Relaxed point defects in YCuO2 (P63/mmc)

Each is one defect in a periodic cell, named by the atoms that it adds and removes. Nearby atoms may have rearranged, and its site needn't be the most stable one. Unless it was free, the lattice is the bulk crystal's, which may come from another functional.

One interstitial O atom (Cu6O13Y6, net moment 2 μB), relaxed in r2SCAN with the lattice free:
25
Lattice="-5.2929 -3.0559 0 5.2929 -3.0559 0 0 0 11.2854" pbc="T T T"
Y 0 -0.001 0.323
O 0 -3.918 1.008
O -1.901 -1.098 1.008
O 1.901 -1.098 1.008
Cu 0 -4.088 2.825
Cu -1.754 -1.013 2.825
Cu 1.753 -1.013 2.825
O 0 -0.001 2.825
O 0 -3.918 4.642
O -1.901 -1.098 4.642
O 1.901 -1.098 4.642
Y 0 -0.001 5.328
Y -1.765 -3.057 5.813
Y 1.764 -3.057 5.813
O -3.64 -2.102 6.663
O 3.64 -2.102 6.663
O 0 -1.91 6.663
Cu -3.714 -2.145 8.468
Cu 3.713 -2.145 8.468
Cu 0 -1.824 8.468
O -3.64 -2.102 10.274
O 3.64 -2.102 10.274
O 0 -1.91 10.274
Y -1.765 -3.057 11.124
Y 1.764 -3.057 11.124
